Relaxed structures: R-3c Ti2O3(0001) on P63mc CdSe(0001)A

3 cells of Ti2O3(0001) on 4 of CdSe(0001)A, with [1-100] along [11-20]; the film is strained by −1.8% and −1.8% in the plane and +2.4% along its normal. The learned potential PET-MAD placed the film on the substrate, for up to three pairs of terminations. DFT then relaxed up to 6 Å on each side of the interface, with the rest of the substrate held and the rest of the film rigid, and the same atoms of each slab alone.

The interface (28 Cd, 54 O, 28 Se and 36 Ti atoms), relaxed in r2SCAN+rVV10:
146
Lattice="8.6569 0 0 -4.3285 7.4971 0 0 0 51.2" pbc="T T F"
Cd 6.493 3.735 6.872
Se 2.168 1.248 7.667
Se 6.497 1.343 7.902
Se -0.092 4.949 7.888
Se 4.42 4.94 7.906
Cd 2.167 6.235 8.567
Cd 0.19 2.4 8.869
Cd 4.155 2.378 8.872
Cd -2.165 6.456 8.87
Se 2.164 6.247 11.286
Se 0.008 2.495 11.49
Se 4.32 2.494 11.491
Se -2.165 6.257 11.492
Cd 2.164 1.25 12.296
Cd 6.493 1.25 12.296
Cd 0 4.998 12.296
Cd 4.329 4.998 12.296
Se 2.164 1.25 14.949
Se 6.493 1.25 14.949
Se 0 4.998 14.949
Se 4.329 4.998 14.949
Cd 0 2.499 15.82
Cd 4.329 2.499 15.82
Cd -2.164 6.248 15.82
Cd 2.164 6.248 15.82
Se 0 2.499 18.473
Se 4.329 2.499 18.473
Se -2.164 6.248 18.473
Se 2.164 6.248 18.473
Cd 2.164 1.25 19.345
Cd 6.493 1.25 19.345
Cd 0 4.998 19.345
Cd 4.329 4.998 19.345
Se 2.164 1.25 21.997
Se 6.493 1.25 21.997
Se 0 4.998 21.997
Se 4.329 4.998 21.997
Cd 0 2.499 22.869
Cd 4.329 2.499 22.869
Cd -2.164 6.248 22.869
Cd 2.164 6.248 22.869
Se 4.461 2.584 25.548
Se 1.971 6.124 25.489
Se -0.047 2.425 25.573
Se -2.301 6.276 25.572
Cd 2.275 1.332 26.195
Cd 6.462 1.061 26.412
Cd -0.201 4.928 26.393
Cd 4.139 5.066 26.495
Se 6.718 0.834 29.048
Se 2.502 1.496 28.957
Cd 0.082 2.43 29.064
Se -0.048 5.088 29.119
Se 4.085 5.224 29.139
Cd -2.336 6.462 29.104
Cd 5.138 2.829 29.792
Ti 3.154 6.823 31.252
Ti 3.171 1.849 31.489
Ti -0.994 4.423 31.493
O 0.386 3.322 32.003
O 1.751 5.967 31.977
O -1.367 6.143 32.04
O 1.644 0.914 32.088
O 7.384 0.964 32.127
O 3.091 3.536 32.142
O 6.143 3.493 32.141
O 4.626 0.987 32.153
O 4.563 6.031 32.166
Ti 0.235 1.726 33.133
Ti 4.582 4.327 33.135
Ti 0.222 6.691 33.087
Ti 1.567 4.38 33.233
Ti 6.029 1.806 33.343
Ti -2.669 6.872 33.33
O 3.169 0.094 34.405
O 5.901 0.104 34.389
O -1.158 2.596 34.415
O 1.581 2.618 34.399
O 4.586 2.731 34.407
O -2.74 5.141 34.398
O 3.127 5.08 34.378
O 0.239 0.223 34.472
O 0.241 5.219 34.474
Ti 3.089 1.836 35.394
Ti -1.255 4.315 35.429
Ti 3.086 6.79 35.407
Ti 0.198 1.818 35.749
Ti 4.523 4.313 35.716
Ti 0.199 6.821 35.742
O 7.413 0.893 36.74
O 1.721 1.026 36.74
O 4.452 1.028 36.742
O 3.084 3.392 36.74
O 0.123 3.527 36.742
O 6.05 3.525 36.74
O -1.244 5.891 36.74
O 1.721 6.024 36.74
O 4.452 6.026 36.742
Ti 5.972 1.813 37.77
Ti 1.644 4.312 37.77
Ti -2.685 6.811 37.77
Ti 3.084 1.814 38.065
Ti -1.245 4.313 38.065
Ti 3.084 6.812 38.065
O 0.276 0.104 39.089
O 3.007 0.106 39.093
O 5.971 0.238 39.093
O -1.321 2.605 39.093
O 4.605 2.603 39.089
O 1.642 2.737 39.093
O 0.276 5.102 39.089
O 3.007 5.104 39.093
O -2.686 5.236 39.093
Ti 0.2 1.812 40.142
Ti 4.529 4.311 40.142
Ti 0.2 6.811 40.142
Ti 5.969 1.813 40.402
Ti 1.641 4.312 40.402
Ti -2.687 6.811 40.402
O 4.499 0.933 41.445
O 1.613 1.029 41.447
O 7.47 0.982 41.444
O 0.171 3.432 41.445
O 3.141 3.481 41.444
O 5.941 3.528 41.447
O 4.499 5.931 41.445
O -1.187 5.98 41.444
O 1.613 6.027 41.447
Ti 3.087 1.813 42.571
Ti -1.241 4.312 42.571
Ti 3.088 6.811 42.571
Ti 0.196 1.81 42.692
Ti 4.525 4.31 42.692
Ti 0.196 6.809 42.692
O 0.143 0.129 43.779
O 6.007 0.104 43.775
O 3.092 0.202 43.771
O 1.679 2.603 43.775
O 4.471 2.628 43.779
O -1.236 2.701 43.771
O -2.65 5.102 43.775
O 0.143 5.128 43.779
O 3.092 5.2 43.771
Ti 5.968 1.81 44.352
Ti 1.639 4.309 44.352
Ti -2.689 6.808 44.352

The strained slab of R-3c Ti2O3(0001) alone (54 O and 36 Ti atoms), relaxed in r2SCAN+rVV10:
90
Lattice="8.6569 0 0 -4.3285 7.4971 0 0 0 25.92" pbc="T T F"
Ti 6.413 2.412 6.554
Ti 2.085 4.912 6.554
Ti -2.244 7.41 6.554
O 0.557 0.74 7.104
O 6.45 0.677 7.106
O 3.566 0.816 7.117
O 2.122 3.176 7.106
O 4.886 3.239 7.104
O -0.762 3.315 7.117
O -2.206 5.675 7.106
O 0.557 5.738 7.104
O 3.566 5.814 7.117
Ti 0.635 2.403 8.178
Ti 4.964 4.902 8.178
Ti 0.635 7.401 8.178
Ti 3.523 2.424 8.357
Ti -0.806 4.922 8.357
Ti 3.523 7.421 8.357
O 4.944 1.513 9.446
O 0.615 4.012 9.446
O -3.713 6.511 9.446
O -0.737 1.598 9.461
O 2.025 1.641 9.455
O -2.304 4.14 9.455
O 3.591 4.097 9.461
O -0.737 6.596 9.461
O 2.025 6.639 9.455
Ti 6.403 2.417 10.461
Ti 2.074 4.916 10.461
Ti -2.254 7.415 10.461
Ti 0.634 2.42 10.78
Ti 4.962 4.919 10.78
Ti 0.634 7.418 10.78
O 0.71 0.705 11.783
O 3.441 0.707 11.786
O 6.407 0.841 11.784
O -0.887 3.206 11.786
O 5.038 3.204 11.783
O 2.078 3.34 11.784
O 0.71 5.703 11.783
O 3.441 5.705 11.786
O -2.25 5.839 11.784
Ti 3.521 2.417 12.813
Ti -0.807 4.916 12.813
Ti 3.521 7.415 12.813
Ti 6.405 2.415 13.109
Ti 2.077 4.914 13.109
Ti -2.252 7.413 13.109
O -0.81 1.494 14.136
O 2.154 1.627 14.132
O 4.885 1.628 14.136
O 3.518 3.993 14.136
O -2.174 4.126 14.132
O 0.557 4.127 14.136
O -0.811 6.492 14.136
O -3.772 6.626 14.136
O 2.154 6.625 14.132
Ti 0.636 2.415 15.185
Ti 4.965 4.914 15.185
Ti 0.636 7.413 15.185
Ti 3.521 2.414 15.445
Ti -0.808 4.913 15.445
Ti 3.52 7.412 15.445
O 3.547 0.701 16.489
O 6.349 0.748 16.491
O 0.662 0.798 16.488
O -0.781 3.2 16.489
O 2.021 3.247 16.491
O 4.99 3.297 16.488
O -2.308 5.746 16.491
O 3.547 5.699 16.489
O 0.662 5.797 16.488
Ti 6.408 2.417 17.614
Ti 2.08 4.916 17.614
Ti -2.249 7.415 17.614
Ti 0.636 2.411 17.735
Ti 4.964 4.91 17.735
Ti 0.636 7.409 17.735
O 2.065 1.524 18.823
O -0.852 1.616 18.815
O 5.019 1.592 18.818
O -2.264 4.023 18.823
O 0.691 4.091 18.818
O 3.477 4.115 18.815
O 2.065 6.522 18.823
O -3.638 6.59 18.818
O -0.852 6.614 18.815
Ti 3.522 2.411 19.395
Ti -0.806 4.91 19.395
Ti 3.522 7.409 19.395

The interface (28 Cd, 54 O, 28 Se and 36 Ti atoms), relaxed in r2SCAN+rVV10:
146
Lattice="8.6569 0 0 -4.3285 7.4971 0 0 0 51.84" pbc="T T F"
Se 2.164 1.189 6.647
Se -0.056 5.033 6.65
Se 4.388 5.036 6.652
Cd 0.44 2.755 7.731
Cd 3.894 2.754 7.726
Cd 2.164 5.75 7.724
Cd -2.161 6.254 7.736
Se -0.002 2.505 10.324
Se 4.327 2.504 10.322
Se 2.164 6.253 10.32
Se -2.165 6.254 10.394
Cd 2.163 1.253 11.214
Cd 6.491 1.254 11.207
Cd -0.002 5.006 11.213
Cd 4.331 5.004 11.213
Se 2.164 1.25 13.863
Se 6.493 1.25 13.863
Se 0 4.998 13.863
Se 4.329 4.998 13.863
Cd 0 2.499 14.735
Cd 4.329 2.499 14.735
Cd -2.164 6.248 14.735
Cd 2.164 6.248 14.735
Se 0 2.499 17.387
Se 4.329 2.499 17.387
Se -2.164 6.248 17.387
Se 2.164 6.248 17.387
Cd 2.164 1.25 18.259
Cd 6.493 1.25 18.259
Cd 0 4.998 18.259
Cd 4.329 4.998 18.259
Se 2.164 1.25 20.912
Se 6.493 1.25 20.912
Se 0 4.998 20.912
Se 4.329 4.998 20.912
Cd 0 2.499 21.783
Cd 4.329 2.499 21.783
Cd -2.164 6.248 21.783
Cd 2.164 6.248 21.783
Se 0 2.499 24.436
Se 4.329 2.499 24.436
Se -2.164 6.248 24.436
Se 2.164 6.248 24.436
Cd 6.492 1.235 25.24
Cd 0.007 5.031 25.324
Cd 4.319 5.03 25.32
Cd 2.161 1.229 25.383
Se 6.47 0.734 27.814
Se -0.124 5.088 27.966
Se 4.374 5.101 27.966
Se 2.147 1.335 28.072
Cd -0.26 2.47 28.212
Cd 4.551 2.484 28.207
Cd 2.123 5.377 29.414
Cd -2.201 6.342 29.386
Se 6.461 3.214 30.215
Ti -2.225 7.32 32.197
Ti 6.414 2.455 32.34
Ti 2.094 4.925 32.271
O 0.602 0.687 32.866
O 3.556 0.772 32.885
O 2.128 3.184 32.889
O 6.466 0.66 32.952
O -2.181 5.678 32.996
O 0.576 5.71 32.956
O 3.564 5.78 32.96
O 4.892 3.227 33.055
O -0.77 3.296 33.081
Ti 0.663 2.343 33.943
Ti 0.645 7.408 33.949
Ti 4.973 4.905 34.007
Ti 3.498 2.357 34.135
Ti 3.553 7.442 34.134
Ti -0.789 4.91 34.209
O 2.03 1.621 35.248
O 0.642 3.982 35.245
O 3.591 4.063 35.248
O 2.038 6.627 35.239
O 4.941 1.493 35.252
O -0.715 1.58 35.273
O -2.28 4.139 35.292
O -3.728 6.501 35.253
O -0.71 6.583 35.258
Ti 2.09 4.907 36.249
Ti 6.409 2.391 36.26
Ti -2.244 7.394 36.264
Ti 0.637 2.396 36.581
Ti 4.971 4.898 36.581
Ti 0.651 7.407 36.572
O 0.72 0.687 37.581
O 3.451 0.689 37.583
O 6.416 0.823 37.582
O -0.877 3.188 37.583
O 5.048 3.186 37.581
O 2.088 3.322 37.582
O 0.719 5.685 37.581
O 3.451 5.687 37.583
O -2.241 5.821 37.582
Ti 3.531 2.399 38.611
Ti -0.798 4.898 38.611
Ti 3.531 7.397 38.611
Ti 6.415 2.397 38.907
Ti 2.086 4.896 38.907
Ti -2.242 7.395 38.907
O -0.801 1.476 39.934
O 2.164 1.609 39.93
O 4.895 1.61 39.934
O 3.527 3.975 39.934
O -2.165 4.108 39.93
O 0.566 4.109 39.934
O -0.801 6.474 39.934
O -3.762 6.608 39.934
O 2.164 6.607 39.93
Ti 0.646 2.397 40.983
Ti 4.974 4.896 40.983
Ti 0.646 7.395 40.983
Ti 3.53 2.396 41.243
Ti -0.798 4.895 41.243
Ti 3.53 7.394 41.243
O 3.557 0.683 42.287
O 6.359 0.73 42.289
O 0.671 0.78 42.285
O -0.772 3.182 42.287
O 2.03 3.229 42.289
O 5 3.28 42.285
O -2.298 5.728 42.289
O 3.557 5.681 42.287
O 0.671 5.779 42.285
Ti 6.418 2.399 43.412
Ti 2.089 4.898 43.412
Ti -2.239 7.397 43.412
Ti 0.645 2.393 43.533
Ti 4.974 4.892 43.533
Ti 0.645 7.391 43.533
O 2.075 1.506 44.621
O -0.842 1.598 44.612
O 5.029 1.574 44.616
O -2.254 4.005 44.621
O 0.7 4.073 44.616
O 3.486 4.097 44.612
O 2.075 6.504 44.621
O -3.628 6.572 44.616
O -0.842 6.596 44.612
Ti 3.532 2.393 45.193
Ti -0.796 4.892 45.193
Ti 3.532 7.391 45.193
